Relaxed point defects in Nb2Mo2AlC3 (P63/mmc)

Each is one defect in a periodic cell, named by the atoms that it adds and removes. Nearby atoms may have rearranged, and its site needn't be the most stable one. Unless it was free, the lattice is the bulk crystal's, which may come from another functional.

One interstitial F atom (Al14C42FMo28Nb28), relaxed in LDA with the lattice free:
113
Lattice="6.1714 5.3447 0 1.5428 -8.017 0 0 0 -23.4809" pbc="T T T"
C 1.544 -8.01 -23.46
C 3.087 -5.337 -23.469
C 1.544 -2.665 -23.469
C 4.629 -2.665 -23.469
C 3.086 0.007 -23.466
C 6.174 0.007 -23.466
C 4.63 2.681 -23.466
Nb 1.544 -6.227 -22.134
Nb 3.087 -3.556 -22.137
Nb 6.171 -3.557 -22.134
Nb 1.545 -0.884 -22.134
Nb 4.629 -0.882 -22.135
Nb 3.088 1.788 -22.135
Nb 6.171 1.788 -22.135
C 1.544 -4.445 -20.842
C 4.628 -4.447 -20.842
C 3.088 -1.775 -20.842
C 6.172 -1.773 -20.841
C 1.545 0.898 -20.841
C 4.63 0.898 -20.84
C 6.172 3.569 -20.841
Mo 1.544 -8.01 -19.802
Mo 3.087 -5.337 -19.802
Mo 1.544 -2.665 -19.801
Mo 4.629 -2.666 -19.802
Mo 3.086 0.007 -19.799
Mo 6.173 0.007 -19.799
Mo 4.629 2.68 -19.799
Al 1.544 -6.233 -17.619
Al 3.087 -3.556 -17.619
Al 6.176 -3.554 -17.619
Al 1.54 -0.881 -17.619
Al 4.628 -0.886 -17.619
Al 3.086 1.791 -17.619
Al 6.175 1.788 -17.619
Mo 1.544 -8.01 -15.437
Mo 3.087 -5.337 -15.437
Mo 1.544 -2.665 -15.437
Mo 4.629 -2.666 -15.437
Mo 3.086 0.007 -15.439
Mo 6.173 0.007 -15.439
Mo 4.629 2.68 -15.439
C 1.544 -4.445 -14.396
C 4.628 -4.447 -14.396
C 3.088 -1.775 -14.396
C 6.172 -1.773 -14.397
C 1.545 0.898 -14.397
C 4.63 0.898 -14.398
C 6.172 3.569 -14.397
Nb 1.544 -6.227 -13.104
Nb 3.087 -3.556 -13.101
Nb 6.171 -3.557 -13.104
Nb 1.545 -0.884 -13.104
Nb 4.629 -0.882 -13.103
Nb 3.088 1.788 -13.103
Nb 6.171 1.788 -13.103
C 1.544 -8.01 -11.778
C 3.087 -5.337 -11.769
C 1.544 -2.665 -11.769
C 4.629 -2.665 -11.769
C 3.086 0.007 -11.772
C 6.174 0.007 -11.772
C 4.63 2.681 -11.772
Nb 1.543 -4.454 -10.437
Nb 4.636 -4.444 -10.437
Nb 3.081 -1.77 -10.437
Nb 6.176 -1.772 -10.439
Nb 1.544 0.893 -10.439
Nb 4.63 0.898 -10.439
Nb 6.168 3.572 -10.439
C 1.543 -6.23 -9.133
C 3.087 -3.556 -9.147
C 6.174 -3.556 -9.133
C 1.543 -0.882 -9.133
C 4.636 -0.879 -9.146
C 3.087 1.781 -9.146
C 6.165 1.793 -9.146
Mo 1.544 -8.01 -8.146
Mo 3.093 -5.336 -8.111
Mo 1.542 -2.671 -8.111
Mo 4.626 -2.661 -8.111
Mo 3.104 0.006 -8.089
Mo 6.165 0.022 -8.089
Mo 4.62 2.665 -8.089
F 1.542 -8.006 -5.879
Al 1.622 -4.572 -5.879
Al 4.698 -4.316 -5.879
Al 2.939 -1.78 -5.879
Al 5.826 -1.62 -5.879
Al 4.63 0.898 -5.879
Al 1.851 1.122 -5.879
Al 6.212 3.195 -5.879
Mo 3.104 0.006 -3.668
Mo 6.165 0.022 -3.668
Mo 4.62 2.665 -3.668
Mo 1.544 -8.01 -3.611
Mo 3.093 -5.336 -3.646
Mo 1.542 -2.671 -3.646
Mo 4.626 -2.661 -3.646
C 1.543 -6.23 -2.624
C 3.087 -3.556 -2.61
C 6.174 -3.556 -2.624
C 1.543 -0.882 -2.624
C 4.636 -0.879 -2.611
C 3.087 1.781 -2.611
C 6.165 1.793 -2.611
Nb 1.543 -4.454 -1.321
Nb 4.636 -4.444 -1.32
Nb 3.081 -1.77 -1.32
Nb 6.176 -1.772 -1.318
Nb 1.544 0.893 -1.318
Nb 4.63 0.898 -1.318
Nb 6.168 3.572 -1.318
